Relaxed crystal structures

ThPt5Al (P4/mmm), relaxed in r2SCAN:
{"group": "P4/mmm", "cell": {"a": 4.132, "c": 7.244}, "sites": [["Th", "1a", 0, 0, 0], ["Pt", "1c", 0.5, 0.5, 0], ["Pt", "4i", 0, 0.5, 0.2966], ["Al", "1d", 0.5, 0.5, 0.5]]}

HfPt5Sn (P4/mmm), relaxed in r2SCAN:
{"group": "P4/mmm", "cell": {"a": 4.033, "c": 7.515}, "sites": [["Hf", "1a", 0, 0, 0], ["Pt", "1c", 0.5, 0.5, 0], ["Pt", "4i", 0, 0.5, 0.2583], ["Sn", "1d", 0.5, 0.5, 0.5]]}

TaPt5Zn (P4/mmm), relaxed in PBEsol:
{"group": "P4/mmm", "cell": {"a": 3.952, "c": 7.025}, "sites": [["Ta", "1a", 0, 0, 0], ["Pt", "1c", 0.5, 0.5, 0], ["Pt", "4i", 0, 0.5, 0.272], ["Zn", "1d", 0.5, 0.5, 0.5]]}

TiPt5Ge (P4/mmm), relaxed in r2SCAN:
{"group": "P4/mmm", "cell": {"a": 3.975, "c": 6.957}, "sites": [["Ti", "1a", 0, 0, 0], ["Pt", "1c", 0.5, 0.5, 0], ["Pt", "4i", 0, 0.5, 0.274], ["Ge", "1d", 0.5, 0.5, 0.5]]}
